Relaxed surfaces of Ti3C2Au2 (R-3m)

Miller indices refer to the conventional cell with roughly a = 3.1 Å, c = 34.0 Å. A slab's termination, or an adsorbate's site, needn't be the most stable one. Unless it was free, the lattice is the bulk crystal's, which may come from another functional.

A (0001) slab with O added as an adsorbate (Au6C6OTi9), relaxed in r2SCAN with the first 12 atoms held:
22
Lattice="0 5.3654 0 -4.6465 2.6827 0 0 0 23.6929" pbc="T T F"
Au 0 0 6.152
Au -1.549 2.683 6.152
Au -3.098 5.365 6.152
Ti -3.098 1.788 8.257
Ti 0 1.788 8.257
Ti -1.549 4.471 8.257
C -1.549 0.894 9.301
C -3.098 3.577 9.301
C 0 3.577 9.301
Ti 0 0 10.596
Ti -1.549 2.683 10.596
Ti -3.098 5.365 10.596
C -3.098 1.788 11.884
C 0 1.788 11.907
C -1.549 4.471 11.884
Ti -3.088 3.571 12.94
Ti 0 3.589 12.94
Ti -1.559 6.254 12.94
Au -1.67 2.752 15.065
Au 0 5.226 15.065
Au -2.977 5.435 15.065
O 0 1.788 16.091

A (0001) slab with O added as an adsorbate (Au6C6OTi9), relaxed in r2SCAN with the first 12 atoms held:
22
Lattice="0 5.3654 0 -4.6465 2.6827 0 0 0 23.6929" pbc="T T F"
Au 0 0 6.152
Au -1.549 2.683 6.152
Au -3.098 5.365 6.152
Ti -3.098 1.788 8.257
Ti 0 1.788 8.257
Ti -1.549 4.471 8.257
C -1.549 0.894 9.301
C -3.098 3.577 9.301
C 0 3.577 9.301
Ti 0 0 10.596
Ti -1.549 2.683 10.596
Ti -3.098 5.365 10.596
C -3.091 1.784 11.882
C -0.007 1.784 11.882
C -1.549 4.479 11.882
Ti -1.549 0.894 12.943
Ti -3.098 3.577 12.955
Ti 0 3.577 12.955
Au -4.613 2.663 15.056
Au -1.549 2.721 15.056
Au -3.131 5.346 15.056
O -1.549 0.894 16.283
